Relaxed point defects in AgMg2AlTe4 (I-42m)

Each is one defect in a periodic cell, named by the atoms that it adds and removes. Nearby atoms may have rearranged, and its site needn't be the most stable one. Unless it was free, the lattice is the bulk crystal's, which may come from another functional.

One Te vacancy (Ag6Al6Mg12Te23, charge +2), relaxed in r2SCAN:
47
Lattice="3.2156 -9.6469 -6.2424 3.2156 9.6469 -6.2424 9.6469 -3.2156 6.2424" pbc="T T T"
Mg 6.479 -3.259 -9.381
Te 7.987 -4.942 -7.816
Te 4.87 -1.554 -7.828
Te 4.872 4.854 -7.756
Te 11.285 -1.579 -7.747
Al 6.446 -6.419 -6.308
Ag 9.632 -3.335 -6.271
Ag 3.211 -3.225 -6.185
Al 5.981 -0.446 -5.827
Te 5.054 -4.811 -4.754
Te 8.005 -1.556 -4.753
Te 14.364 -1.557 -4.803
Te 4.871 7.928 -4.819
Te 8.015 -7.823 -4.736
Te 11.373 -4.876 -4.732
Te 4.836 1.543 -4.732
Te 11.338 1.464 -4.734
Te 7.906 4.891 -4.742
Mg 6.926 -10.022 -3.65
Mg 2.852 -5.918 -3.677
Mg 9.749 -6.395 -3.087
Mg 12.812 -3.142 -3.112
Mg 3.154 0.013 -3.053
Mg 9.617 0.041 -3.075
Mg 6.483 3.147 -3.103
Mg 12.832 3.213 -3.117
Mg 9.643 6.38 -3.106
Mg 6.493 -3.177 -3.013
Te 11.194 -8.124 -1.481
Te 8.211 -4.708 -1.518
Te 4.745 -1.664 -1.486
Te 11.147 -1.66 -1.502
Te 1.653 1.716 -1.485
Te 11.163 4.716 -1.511
Te 8.106 1.664 -1.449
Al 9.622 -9.665 -0.071
Al 3.208 -3.244 -0.071
Al 9.673 -3.185 0.038
Ag 12.769 0.018 -0.016
Al 9.653 3.213 0.015
Ag 6.41 -0.005 0.082
Ag 6.84 -6.036 0.426
Te 11.181 -4.744 1.54
Te 8.102 -1.71 1.543
Te 11.172 1.7 1.528
Mg 9.634 0.006 3.108
Ag 9.627 -3.227 6.171

One Te vacancy (Ag6Al6Mg12Te23, charge -2), loosely relaxed in r2SCAN:
47
Lattice="3.2156 -9.6469 -6.2424 3.2156 9.6469 -6.2424 9.6469 -3.2156 6.2424" pbc="T T T"
Ag 6.43 -0.041 -12.291
Mg 6.403 -3.113 -9.381
Mg 7.028 2.628 -8.472
Te 7.906 -4.87 -7.765
Te 11.363 -1.511 -7.776
Te 4.728 -1.648 -7.72
Te 5.07 4.848 -7.746
Al 6.233 0.409 -6.712
Ag 3.233 3.289 -6.277
Al 6.417 -6.403 -6.193
Ag 9.543 -3.086 -6.246
Al 12.94 -0.104 -6.165
Al 6.433 6.469 -6.156
Ag 3.237 -3.418 -6.098
Te 7.788 -1.294 -4.963
Te 11.31 1.536 -4.863
Te 8.029 4.763 -4.886
Te 8.03 -7.962 -4.799
Te 11.283 -4.867 -4.816
Te 4.758 1.546 -4.683
Te 4.867 -5.096 -4.527
Te 14.51 -1.466 -4.525
Te 5.064 8.083 -4.523
Mg 6.445 -3.129 -3.294
Mg 9.596 -0.027 -3.276
Mg 12.875 -3.251 -3.161
Mg 6.358 3.243 -3.189
Mg 9.624 6.363 -3.184
Mg 9.635 -6.401 -3.131
Mg 3.148 0.009 -3.071
Mg 12.9 3.09 -3.129
Mg 6.515 -9.015 -2.622
Te 8.097 -4.674 -1.564
Te 11.172 -1.643 -1.575
Te 8.124 1.714 -1.597
Te 11.15 -8.15 -1.504
Te 4.734 -1.694 -1.523
Te 11.237 4.739 -1.507
Te 1.634 1.691 -1.438
Ag 6.257 -6.984 -0.832
Al 9.67 -3.205 -0.06
Ag 6.48 -0.015 -0.077
Al 9.623 3.239 -0.047
Te 11.149 -4.764 1.506
Te 8.142 -1.699 1.497
Te 11.151 1.733 1.484
Mg 9.661 0.013 3.129

One Te vacancy (Ag6Al6Mg12Te23, charge +1, atomic moments summing to 0.4 μB), relaxed in r2SCAN:
47
Lattice="3.2156 -9.6469 -6.2424 3.2156 9.6469 -6.2424 9.6469 -3.2156 6.2424" pbc="T T T"
Mg 6.437 -3.296 -9.405
Te 5.072 -1.364 -8.002
Te 7.985 -4.951 -7.838
Te 11.315 -1.541 -7.775
Te 4.893 4.831 -7.789
Al 6.46 -6.41 -6.302
Ag 9.615 -3.3 -6.3
Ag 3.512 -2.854 -6.143
Al 5.484 -0.945 -5.434
Te 11.34 -4.893 -4.781
Te 5.069 -4.807 -4.755
Te 14.326 -1.555 -4.819
Te 7.996 -1.544 -4.83
Te 4.835 1.534 -4.784
Te 4.873 7.891 -4.839
Te 8.01 -7.785 -4.677
Te 11.333 1.451 -4.729
Te 7.896 4.887 -4.722
Mg 7.017 -10.108 -3.782
Mg 2.887 -5.97 -3.689
Mg 12.781 -3.189 -3.13
Mg 6.55 -3.105 -3.062
Mg 9.558 -0.022 -3.131
Mg 3.208 0.081 -3.076
Mg 6.425 3.088 -3.148
Mg 12.843 3.196 -3.134
Mg 9.651 6.365 -3.091
Mg 9.781 -6.372 -3.032
Te 8.187 -4.692 -1.487
Te 4.749 -1.656 -1.471
Te 11.131 -1.666 -1.527
Te 8.076 1.627 -1.476
Te 1.652 1.709 -1.451
Te 11.163 4.681 -1.506
Te 11.295 -8.001 -1.369
Al 9.653 -9.611 -0.099
Al 3.216 -3.261 -0.09
Al 9.659 -3.154 0.049
Ag 12.793 -0.017 -0.037
Al 9.624 3.172 -0.004
Ag 12.825 6.408 -0.047
Ag 6.369 0.014 0.149
Ag 6.831 -6.043 0.455
Te 11.152 1.653 1.489
Te 11.161 -4.693 1.564
Te 8.099 -1.68 1.585
Mg 9.627 0.044 3.175

One Te vacancy (Ag6Al6Mg12Te23, charge -1, atomic moments summing to 0.4 μB), loosely relaxed in r2SCAN:
47
Lattice="3.2156 -9.6469 -6.2424 3.2156 9.6469 -6.2424 9.6469 -3.2156 6.2424" pbc="T T T"
Ag 6.423 -0.012 -12.45
Mg 6.46 -3.124 -9.319
Te 11.312 -1.432 -7.844
Te 4.991 4.864 -7.826
Te 8.012 -4.837 -7.735
Te 5.028 -1.394 -7.671
Ag 8.25 1.84 -7.179
Al 6.485 -6.371 -6.231
Ag 3.287 -3.142 -6.247
Ag 9.712 -3.113 -6.243
Ag 3.3 3.277 -6.221
Al 6.427 6.421 -6.213
Al 6.603 0.174 -6.133
Te 11.211 1.549 -4.914
Te 7.992 4.757 -4.916
Te 7.999 -7.908 -4.723
Te 4.94 -4.874 -4.719
Te 11.395 -4.844 -4.726
Te 14.46 -1.463 -4.679
Te 4.969 8.035 -4.665
Te 7.98 -1.558 -4.632
Te 4.864 1.538 -4.628
Mg 12.822 3.116 -3.22
Mg 9.565 6.385 -3.227
Mg 9.668 -6.343 -3.089
Mg 12.941 -3.175 -3.08
Mg 3.185 -0.005 -3.056
Mg 9.715 0.004 -3.129
Mg 6.451 3.259 -3.129
Mg 6.26 -9.292 -2.979
Mg 3.552 -6.61 -2.989
Mg 6.486 -3.257 -3.021
Te 11.196 4.758 -1.567
Te 11.211 -8.082 -1.497
Te 4.746 -1.684 -1.469
Te 11.229 -1.657 -1.465
Te 1.694 1.738 -1.464
Te 8.159 1.715 -1.506
Te 8.104 -4.805 -1.39
Al 9.66 -9.634 0.001
Al 9.659 -3.219 -0.021
Ag 6.462 0.018 0.012
Al 9.685 3.258 -0.005
Te 11.177 -4.74 1.53
Te 8.144 -1.687 1.522
Te 11.225 1.75 1.526
Mg 9.671 0.035 3.121

One Te vacancy (Ag6Al6Mg12Te23, charge -3, atomic moments summing to 0.3 μB), relaxed in r2SCAN:
47
Lattice="3.2156 -9.6469 -6.2424 3.2156 9.6469 -6.2424 9.6469 -3.2156 6.2424" pbc="T T T"
Ag 6.415 -0.042 -12.299
Mg 6.416 -3.063 -9.361
Mg 7.083 2.451 -8.617
Te 7.919 -4.844 -7.761
Te 11.306 -1.455 -7.838
Te 5.102 4.756 -7.813
Te 4.771 -1.588 -7.69
Ag 9.356 2.503 -7.059
Al 6.331 0.516 -6.646
Ag 9.579 -3.061 -6.262
Ag 3.269 3.3 -6.273
Al 6.432 -6.384 -6.194
Al 12.882 -0.097 -6.183
Al 6.411 6.384 -6.171
Ag 3.26 -3.389 -6.142
Te 7.829 -1.303 -4.912
Te 8.039 -7.955 -4.814
Te 11.302 -4.847 -4.79
Te 11.301 1.566 -4.84
Te 8.053 4.771 -4.833
Te 4.886 -5.061 -4.556
Te 14.5 -1.456 -4.586
Te 4.736 1.565 -4.606
Te 5.05 8.062 -4.594
Mg 6.472 -3.14 -3.273
Mg 9.62 -0.005 -3.254
Mg 6.374 3.261 -3.165
Mg 9.593 6.395 -3.153
Mg 9.62 -6.392 -3.127
Mg 12.916 -3.218 -3.144
Mg 12.925 3.06 -3.103
Mg 3.141 -0.003 -3.037
Mg 6.268 -9.052 -2.789
Te 11.19 -1.629 -1.554
Te 8.135 1.714 -1.563
Te 11.138 -8.134 -1.504
Te 8.096 -4.692 -1.525
Te 4.727 -1.731 -1.52
Te 11.233 4.734 -1.517
Te 1.628 1.709 -1.431
Al 9.676 -3.207 -0.059
Ag 6.465 -0.045 -0.081
Al 9.633 3.253 -0.025
Te 11.148 -4.765 1.523
Te 8.15 -1.699 1.51
Te 11.165 1.745 1.499
Mg 9.656 0.029 3.137

One Mg vacancy (Ag6Al6Mg11Te24, charge -2), relaxed in r2SCAN:
47
Lattice="3.2156 -9.6469 -6.2424 3.2156 9.6469 -6.2424 9.6469 -3.2156 6.2424" pbc="T T T"
Mg 6.436 -3.175 -9.37
Mg 9.573 0.083 -9.291
Te 7.801 1.6 -7.862
Te 5.054 4.833 -7.866
Te 7.959 -4.903 -7.771
Te 11.328 -1.506 -7.771
Te 4.891 -1.534 -7.732
Ag 9.649 -3.204 -6.255
Al 6.508 0.025 -6.296
Ag 9.561 3.101 -6.32
Ag 3.318 3.304 -6.328
Al 6.343 6.408 -6.287
Al 6.39 -6.361 -6.2
Ag 3.319 -3.309 -6.17
Ag 15.979 -3.114 -6.16
Al 12.894 -0.068 -6.182
Te 7.949 4.919 -4.758
Te 7.954 -7.949 -4.739
Te 11.349 -4.897 -4.718
Te 7.947 -1.544 -4.711
Te 4.915 1.504 -4.748
Te 11.33 1.534 -4.74
Te 4.903 7.999 -4.741
Te 4.824 -5.07 -4.625
Te 14.468 -1.363 -4.613
Mg 6.348 -3.295 -3.203
Mg 12.958 -3.147 -3.187
Mg 6.43 3.217 -3.155
Mg 9.638 -6.44 -3.106
Mg 3.222 -0.01 -3.13
Mg 9.673 -0.02 -3.128
Mg 9.626 6.424 -3.126
Mg 12.92 3.138 -3.042
Te 11.163 -8.128 -1.494
Te 8.092 -4.746 -1.507
Te 4.74 -1.705 -1.514
Te 11.202 -1.701 -1.498
Te 1.706 1.685 -1.509
Te 8.127 1.689 -1.515
Te 11.185 4.751 -1.502
Al 9.658 -3.24 -0.011
Ag 6.408 -0.005 -0.008
Al 9.652 3.227 0.002
Te 11.169 -4.773 1.507
Te 8.134 -1.697 1.507
Te 11.187 1.686 1.496
Mg 9.654 0.005 3.145

One Mg vacancy (Ag6Al6Mg11Te24, charge -1, atomic moments summing to 0.6 μB), relaxed in r2SCAN:
47
Lattice="3.2156 -9.6469 -6.2424 3.2156 9.6469 -6.2424 9.6469 -3.2156 6.2424" pbc="T T T"
Mg 6.444 -3.186 -9.371
Mg 9.586 0.068 -9.341
Te 7.959 -4.9 -7.766
Te 11.314 -1.518 -7.783
Te 7.886 1.616 -7.773
Te 5.01 4.816 -7.843
Te 4.888 -1.542 -7.736
Ag 9.653 -3.212 -6.25
Al 6.453 0.025 -6.278
Ag 9.63 3.169 -6.257
Ag 3.286 3.288 -6.295
Al 6.358 6.406 -6.292
Al 6.397 -6.367 -6.214
Ag 3.312 -3.318 -6.171
Ag 15.97 -3.101 -6.162
Al 12.898 -0.081 -6.227
Te 11.339 1.503 -4.75
Te 4.884 7.996 -4.762
Te 7.957 -7.945 -4.745
Te 11.352 -4.902 -4.73
Te 7.941 -1.539 -4.735
Te 4.889 1.51 -4.735
Te 7.94 4.921 -4.748
Te 4.827 -5.085 -4.614
Te 14.454 -1.349 -4.597
Mg 6.352 -3.285 -3.2
Mg 12.934 -3.16 -3.192
Mg 9.653 -6.441 -3.113
Mg 3.204 -0.016 -3.112
Mg 9.652 -0.029 -3.125
Mg 6.423 3.214 -3.145
Mg 12.911 3.161 -3.079
Te 11.178 -8.134 -1.496
Te 8.11 -4.741 -1.514
Te 4.739 -1.707 -1.513
Te 11.202 -1.698 -1.505
Te 1.691 1.691 -1.499
Te 8.126 1.689 -1.521
Te 11.19 4.763 -1.499
Al 9.666 -3.229 -0.012
Ag 6.419 -0.008 -0.009
Al 9.653 3.225 -0.01
Te 11.18 -4.776 1.499
Te 8.139 -1.694 1.501
Te 11.189 1.697 1.491
Mg 6.421 -3.217 3.106
Mg 9.662 0.004 3.128

One Al vacancy (Ag6Al5Mg12Te24, charge -3), relaxed in r2SCAN:
47
Lattice="3.2156 -9.6469 -6.2424 3.2156 9.6469 -6.2424 9.6469 -3.2156 6.2424" pbc="T T T"
Ag 6.404 -0.013 -12.41
Mg 6.296 -3.144 -9.306
Te 7.94 -4.857 -7.753
Te 11.31 -1.525 -7.765
Te 4.922 4.885 -7.753
Te 4.975 -1.448 -7.719
Te 7.892 1.457 -7.723
Ag 9.577 3.136 -6.378
Al 6.423 -6.371 -6.245
Al 12.837 -0.029 -6.222
Ag 9.559 -3.14 -6.103
Ag 3.32 3.156 -6.087
Te 7.979 -7.947 -4.785
Te 11.324 -4.915 -4.778
Te 7.893 -1.455 -4.758
Te 4.973 1.447 -4.755
Te 4.905 -4.847 -4.747
Te 14.367 -1.51 -4.681
Te 11.317 1.505 -4.717
Te 7.944 4.884 -4.728
Te 4.922 7.941 -4.702
Mg 6.569 -3.157 -3.177
Mg 9.612 -0.176 -3.166
Mg 3.285 0.135 -3.155
Mg 6.273 3.165 -3.176
Mg 6.368 -9.509 -3.076
Mg 3.37 -6.479 -3.071
Mg 9.642 -6.42 -3.135
Mg 12.917 -3.352 -3.058
Mg 12.883 3.184 -3.127
Mg 9.614 6.429 -3.129
Te 8.134 1.688 -1.59
Te 11.144 -8.137 -1.506
Te 8.141 -4.759 -1.47
Te 4.732 -1.708 -1.537
Te 11.236 -1.696 -1.475
Te 1.654 1.697 -1.465
Te 11.168 4.732 -1.515
Ag 12.913 -6.352 -0.181
Ag 6.454 -0.007 -0.078
Al 3.219 -3.213 0.001
Al 9.707 -3.229 -0.001
Al 9.612 3.18 -0.026
Te 11.202 -4.742 1.544
Te 8.133 -1.701 1.503
Te 11.162 1.679 1.472
Mg 9.653 0.014 3.124

One Al vacancy (Ag6Al5Mg12Te24, charge -2, atomic moments summing to 0.6 μB), relaxed in r2SCAN:
47
Lattice="3.2156 -9.6469 -6.2424 3.2156 9.6469 -6.2424 9.6469 -3.2156 6.2424" pbc="T T T"
Ag 6.408 -0.008 -12.414
Mg 6.31 -3.117 -9.311
Te 7.931 -4.864 -7.771
Te 11.313 -1.509 -7.766
Te 4.925 4.866 -7.751
Te 4.985 -1.433 -7.691
Te 7.914 1.436 -7.711
Al 6.421 -6.381 -6.246
Ag 9.553 -3.135 -6.181
Al 12.853 -0.023 -6.225
Al 6.425 6.42 -6.23
Ag 3.313 3.139 -6.138
Te 7.979 -7.946 -4.791
Te 11.306 -4.897 -4.778
Te 4.892 -4.864 -4.745
Te 14.366 -1.519 -4.682
Te 7.908 -1.418 -4.729
Te 4.982 1.402 -4.728
Te 11.331 1.524 -4.732
Te 7.954 4.872 -4.739
Te 4.922 7.945 -4.707
Mg 6.487 -3.147 -3.172
Mg 6.326 3.168 -3.163
Mg 6.381 -9.519 -3.097
Mg 3.349 -6.507 -3.07
Mg 9.633 -6.426 -3.137
Mg 12.924 -3.359 -3.067
Mg 9.654 -0.089 -3.131
Mg 3.244 0.083 -3.128
Mg 12.883 3.188 -3.119
Mg 9.611 6.423 -3.125
Te 8.136 1.69 -1.559
Te 11.151 -8.127 -1.511
Te 8.122 -4.733 -1.508
Te 4.72 -1.705 -1.517
Te 11.232 -1.717 -1.482
Te 1.653 1.699 -1.473
Te 11.173 4.738 -1.51
Ag 12.918 -6.361 -0.166
Ag 6.387 -6.504 -0.144
Ag 6.453 -0.012 -0.062
Al 9.682 -3.232 0.004
Al 9.626 3.198 -0.019
Te 11.192 -4.756 1.528
Te 8.125 -1.703 1.506
Te 11.181 1.68 1.483
Mg 9.647 0.011 3.12

One interstitial Te atom (Ag6Al6Mg12Te25, charge -2), loosely relaxed in r2SCAN:
49
Lattice="3.2156 -9.6469 -6.2424 3.2156 9.6469 -6.2424 9.6469 -3.2156 6.2424" pbc="T T T"
Mg 6.05 -3.365 -9.65
Mg 6.454 3.082 -9.432
Te 7.707 -4.855 -7.948
Te 5.088 4.922 -7.883
Te 11.229 -1.47 -7.822
Te 8.034 1.593 -7.685
Te 5.099 -1.391 -7.589
Ag 3.669 2.802 -6.686
Ag 9.136 -2.87 -6.624
Al 6.421 -6.424 -6.291
Ag 16.033 -3.186 -6.244
Al 12.698 -0.155 -6.051
Al 6.542 0.088 -6.09
Te 10.826 -4.552 -5.284
Te 4.889 -4.937 -4.755
Te 7.957 -7.875 -4.711
Te 7.998 4.953 -4.686
Te 4.834 7.913 -4.731
Te 14.257 -1.711 -4.591
Te 7.965 -1.461 -4.552
Te 4.991 1.564 -4.604
Te 11.26 1.471 -4.545
Te 12.827 -6.515 -3.339
Mg 12.659 -3.659 -3.261
Mg 6.367 -9.591 -3.186
Mg 9.907 -6.332 -3.218
Mg 6.429 -3.282 -3.089
Mg 3.194 0.023 -3.1
Mg 12.823 3.209 -3.011
Mg 6.453 3.32 -3.007
Mg 9.656 -0.03 -2.852
Te 11.226 -1.943 -1.583
Te 8.174 -4.805 -1.503
Te 4.76 -1.673 -1.485
Te 1.615 1.73 -1.539
Te 8.064 1.718 -1.401
Te 11.1 4.718 -1.425
Te 10.959 -8.355 -1.299
Ag 12.833 -6.442 -0.078
Al 3.232 -3.199 0.023
Al 9.643 -3.246 0.043
Ag 6.519 -6.413 0.089
Ag 6.409 -0.006 0.094
Al 9.574 3.201 0.237
Te 11.552 1.249 0.815
Te 11.156 -4.784 1.563
Te 8.191 -1.649 1.567
Mg 9.837 0.271 2.946
Mg 6.468 -3.154 3.202

One interstitial Te atom (Ag6Al6Mg12Te25, charge -1, atomic moments summing to 0.6 μB), loosely relaxed in r2SCAN:
49
Lattice="3.2156 -9.6469 -6.2424 3.2156 9.6469 -6.2424 9.6469 -3.2156 6.2424" pbc="T T T"
Mg 6.17 -3.329 -9.586
Mg 6.451 3.113 -9.403
Te 7.766 -4.874 -7.882
Te 11.264 -1.486 -7.788
Te 5.021 4.913 -7.845
Te 8.005 1.567 -7.684
Te 5.045 -1.434 -7.622
Ag 9.148 -2.849 -6.584
Ag 3.677 2.773 -6.644
Al 6.412 -6.434 -6.259
Ag 16.048 -3.186 -6.225
Al 6.43 6.437 -6.211
Al 12.745 -0.103 -6.083
Al 6.507 0.059 -6.112
Te 10.815 -4.505 -5.163
Te 7.949 -7.908 -4.708
Te 4.881 -4.93 -4.742
Te 7.984 4.939 -4.695
Te 4.849 7.927 -4.723
Te 14.291 -1.658 -4.623
Te 7.928 -1.461 -4.553
Te 4.985 1.517 -4.588
Te 11.273 1.49 -4.591
Te 12.863 -6.526 -3.602
Mg 9.812 -6.36 -3.203
Mg 12.722 -3.553 -3.236
Mg 6.378 -9.61 -3.148
Mg 6.413 -3.286 -3.076
Mg 3.179 0.002 -3.082
Mg 12.831 3.214 -3.055
Mg 6.45 3.304 -3.034
Mg 9.66 -0.016 -2.918
Te 11.213 -1.882 -1.559
Te 8.158 -4.793 -1.49
Te 4.738 -1.694 -1.481
Te 1.626 1.716 -1.513
Te 11.133 4.738 -1.451
Te 8.058 1.697 -1.422
Te 11.019 -8.285 -1.349
Ag 12.844 -6.439 -0.074
Al 9.641 -3.241 0.045
Ag 6.487 -6.417 0.068
Ag 6.388 -0.023 0.079
Al 9.566 3.24 0.079
Te 11.604 1.208 0.968
Te 11.165 -4.776 1.548
Te 8.163 -1.66 1.554
Mg 9.778 0.179 2.994
Mg 6.449 -3.169 3.176

One interstitial Ag atom (Ag7Al6Mg12Te24, charge +1), relaxed in r2SCAN:
49
Lattice="3.2156 -9.6469 -6.2424 3.2156 9.6469 -6.2424 9.6469 -3.2156 6.2424" pbc="T T T"
Mg 6.432 -3.202 -9.403
Mg 9.58 0.013 -9.355
Te 7.95 -4.912 -7.81
Te 4.925 -1.511 -7.791
Te 4.914 4.914 -7.756
Te 11.302 -1.556 -7.708
Te 7.952 1.55 -7.738
Al 6.374 -6.382 -6.339
Al 6.427 0.011 -6.256
Ag 9.542 -3.317 -6.165
Ag 3.311 -3.116 -6.18
Al 12.856 0.008 -6.186
Ag 3.232 3.228 -6.244
Ag 9.637 3.22 -6.231
Ag 3.214 9.63 -6.24
Te 4.92 7.96 -4.751
Te 7.882 -7.876 -4.719
Te 4.903 -4.908 -4.745
Te 11.357 -4.896 -4.748
Te 7.962 -1.507 -4.749
Te 14.409 -1.522 -4.745
Te 4.9 1.519 -4.747
Te 11.321 1.538 -4.724
Te 7.955 4.905 -4.732
Ag 9.647 -9.659 -3.268
Mg 3.213 -6.423 -3.116
Mg 9.643 -6.36 -3.132
Mg 6.426 -3.188 -3.145
Mg 12.875 -3.198 -3.135
Mg 3.238 -0.015 -3.138
Mg 9.633 0.009 -3.112
Mg 6.443 3.186 -3.141
Mg 12.864 3.211 -3.113
Mg 9.656 6.368 -3.116
Te 11.197 -8.082 -1.472
Te 8.086 -4.739 -1.52
Te 4.766 -1.672 -1.492
Te 11.194 -1.669 -1.527
Te 1.681 1.653 -1.526
Te 8.089 1.663 -1.482
Te 11.178 4.725 -1.496
Al 9.706 -3.263 -0.096
Al 3.23 -3.212 -0.011
Al 9.639 3.199 -0.014
Ag 6.415 0.004 0.096
Te 11.165 -4.747 1.501
Te 8.191 -1.765 1.514
Te 11.173 1.693 1.494
Mg 9.701 -0.002 3.112

One interstitial Mg atom (Ag6Al6Mg13Te24, charge +2), relaxed in r2SCAN:
49
Lattice="3.2156 -9.6469 -6.2424 3.2156 9.6469 -6.2424 9.6469 -3.2156 6.2424" pbc="T T T"
Mg 6.555 -3.162 -9.251
Te 4.862 -1.554 -7.766
Te 7.939 1.526 -7.766
Te 8 -4.942 -7.733
Te 11.31 -1.473 -7.743
Te 4.887 4.909 -7.714
Ag 9.623 -3.155 -6.285
Al 6.391 0.012 -6.301
Ag 9.626 3.18 -6.268
Ag 3.228 -9.605 -6.204
Al 6.477 -6.457 -6.206
Ag 3.259 -3.269 -6.214
Al 6.43 6.437 -6.22
Te 7.87 -1.546 -4.785
Te 4.832 1.514 -4.798
Te 11.364 1.575 -4.754
Te 8.021 -7.994 -4.741
Te 4.939 -4.938 -4.725
Te 11.285 -4.835 -4.746
Te 14.412 -1.469 -4.746
Te 7.976 4.889 -4.746
Te 4.897 7.962 -4.732
Mg 9.629 -0.012 -3.382
Mg 6.316 3.247 -3.26
Mg 12.979 -3.243 -3.234
Mg 6.419 -9.619 -3.143
Mg 3.22 -6.396 -3.097
Mg 9.647 -6.432 -3.131
Mg 6.407 -3.226 -3.11
Mg 3.255 -0.032 -3.103
Mg 12.878 3.214 -3.093
Mg 9.518 6.403 -3.029
Te 11.098 -1.738 -1.578
Te 8.181 1.733 -1.579
Te 11.158 -8.075 -1.481
Te 8.091 -4.781 -1.52
Te 4.772 -1.697 -1.469
Te 1.759 1.645 -1.468
Te 11.21 4.81 -1.508
Al 9.646 -9.623 -0.001
Al 9.661 -3.388 0.009
Ag 6.512 -0.015 -0.007
Mg 9.647 0.002 -0.005
Ag 12.776 0.022 -0.026
Al 9.638 3.383 -0.006
Te 11.226 -4.793 1.529
Te 8.202 -1.743 1.575
Te 11.104 1.749 1.565
Mg 9.668 -0.009 3.373

One interstitial Mg atom (Ag6Al6Mg13Te24, charge +1, atomic moments summing to 0.5 μB), loosely relaxed in r2SCAN:
49
Lattice="3.2156 -9.6469 -6.2424 3.2156 9.6469 -6.2424 9.6469 -3.2156 6.2424" pbc="T T T"
Ag 6.407 -0.012 -12.437
Mg 6.57 -3.219 -9.233
Te 4.874 -1.554 -7.797
Te 11.314 -1.468 -7.761
Te 7.932 1.525 -7.773
Te 8.051 -4.966 -7.707
Te 4.852 4.914 -7.747
Ag 3.281 -3.282 -6.25
Ag 9.647 -3.148 -6.285
Al 6.385 -0.006 -6.308
Al 6.519 -6.47 -6.192
Ag 9.607 3.16 -6.232
Al 6.398 6.425 -6.241
Te 7.851 -1.585 -4.825
Te 4.82 1.493 -4.83
Te 7.941 4.896 -4.758
Te 8.063 -7.987 -4.71
Te 4.955 -4.945 -4.729
Te 11.252 -4.736 -4.662
Te 14.409 -1.475 -4.743
Te 11.364 1.55 -4.749
Te 4.893 7.942 -4.715
Mg 9.566 -0.022 -3.402
Mg 6.31 3.21 -3.277
Mg 6.421 -9.613 -3.154
Mg 12.939 -3.185 -3.175
Mg 3.211 -6.39 -3.108
Mg 9.675 -6.39 -3.098
Mg 6.419 -3.237 -3.1
Mg 3.253 -0.033 -3.115
Mg 9.533 6.445 -3.099
Te 8.101 1.677 -1.711
Te 11.056 -1.684 -1.568
Te 11.189 4.877 -1.585
Te 11.182 -8.109 -1.498
Te 8.077 -4.783 -1.473
Te 4.754 -1.715 -1.481
Te 1.796 1.579 -1.384
Ag 6.51 -0.003 -0.065
Al 9.652 -9.628 -0.01
Al 9.658 -3.342 0.014
Ag 12.771 0.017 -0.003
Mg 9.644 0.16 0.003
Al 9.63 3.407 0.036
Te 11.24 -4.791 1.495
Te 8.224 -1.688 1.562
Te 11.222 1.627 1.722
Mg 9.63 -6.382 3.128
Mg 9.756 -0.065 3.41

One interstitial Al atom (Ag6Al7Mg12Te24, charge +3), relaxed in r2SCAN:
49
Lattice="3.2156 -9.6469 -6.2424 3.2156 9.6469 -6.2424 9.6469 -3.2156 6.2424" pbc="T T T"
Mg 6.43 -3.222 -9.42
Mg 9.391 0.03 -9.363
Te 7.973 -4.957 -7.862
Te 4.928 -1.491 -7.856
Te 11.401 -1.436 -7.905
Te 4.94 4.932 -7.778
Te 7.916 1.612 -7.732
Al 6.378 -6.369 -6.407
Al 6.4 0.025 -6.298
Ag 3.289 3.267 -6.258
Ag 9.634 3.233 -6.231
Ag 9.406 -3.427 -6.085
Ag 3.441 -2.97 -6.076
Al 12.837 0.032 -6.126
Te 4.943 -4.918 -4.781
Te 11.394 -4.823 -4.802
Te 7.978 -1.475 -4.815
Te 14.418 -1.5 -4.777
Te 4.865 1.488 -4.776
Te 4.908 7.923 -4.775
Te 11.282 1.551 -4.733
Te 7.915 4.846 -4.733
Te 7.929 -7.877 -4.568
Al 9.652 -9.632 -3.35
Mg 6.436 -3.124 -3.19
Mg 6.437 3.084 -3.163
Mg 3.21 -6.388 -3.147
Mg 9.659 -6.126 -3.13
Mg 12.869 -3.135 -3.132
Mg 3.276 -0.068 -3.141
Mg 9.593 0.01 -3.11
Mg 12.863 3.176 -3.119
Mg 9.633 6.16 -3.087
Te 11.099 -8.158 -1.651
Te 8.034 -4.667 -1.484
Te 11.193 -1.607 -1.513
Te 11.193 4.646 -1.463
Te 4.824 -1.655 -1.438
Te 1.727 1.546 -1.448
Te 8.038 1.601 -1.419
Al 9.742 -3.241 -0.145
Al 3.253 -3.223 -0.019
Al 9.619 3.146 -0.001
Ag 12.81 6.361 0.035
Ag 6.422 -0.023 0.26
Te 11.125 -4.743 1.488
Te 11.186 1.666 1.487
Te 8.166 -1.756 1.704
Mg 9.896 -0.034 3.178

Te in place of one Ag atom (Ag5Al6Mg12Te25, charge +3), loosely relaxed in r2SCAN:
48
Lattice="3.2156 -9.6469 -6.2424 3.2156 9.6469 -6.2424 9.6469 -3.2156 6.2424" pbc="T T T"
Mg 6.344 -3.26 -9.285
Te 7.93 -4.941 -7.752
Te 11.302 -1.581 -7.774
Te 4.901 -1.511 -7.751
Te 4.868 4.874 -7.752
Te 7.947 1.515 -7.726
Ag 3.221 -3.174 -6.243
Ag 9.591 -3.218 -6.246
Al 6.421 -0.01 -6.216
Ag 3.22 3.163 -6.246
Al 6.507 -6.352 -6.074
Te 11.287 -4.892 -4.75
Te 11.33 1.492 -4.752
Te 8.016 -7.973 -4.722
Te 4.877 -4.869 -4.714
Te 7.946 -1.545 -4.745
Te 14.246 -1.413 -4.695
Te 4.901 1.53 -4.732
Te 7.927 4.897 -4.74
Te 5.032 7.824 -4.684
Mg 3.282 -0.082 -3.19
Mg 6.482 -9.563 -3.062
Mg 3.286 -6.394 -3.058
Mg 9.637 -6.401 -3.079
Mg 12.777 -3.299 -3.054
Mg 6.458 -3.215 -3.108
Mg 9.642 -0.055 -3.141
Mg 6.414 3.191 -3.118
Te 11.073 4.622 -1.571
Te 11.193 -8.085 -1.498
Te 8.106 -4.741 -1.473
Te 4.794 -1.657 -1.505
Te 11.176 -1.678 -1.507
Te 8.17 1.709 -1.547
Te 1.801 1.794 -1.537
Al 9.555 -9.578 -0.15
Al 3.305 -3.29 -0.143
Ag 6.426 -6.433 -0.022
Al 9.656 -3.208 -0.016
Ag 6.49 0.024 -0.01
Al 9.569 3.133 0.132
Te 11.173 -4.724 1.499
Te 8.144 -1.678 1.493
Te 11.208 1.655 1.509
Mg 9.734 -6.494 3.018
Mg 6.394 -3.141 3.013
Mg 9.569 0.058 3.076
Te 9.645 -3.212 6.238
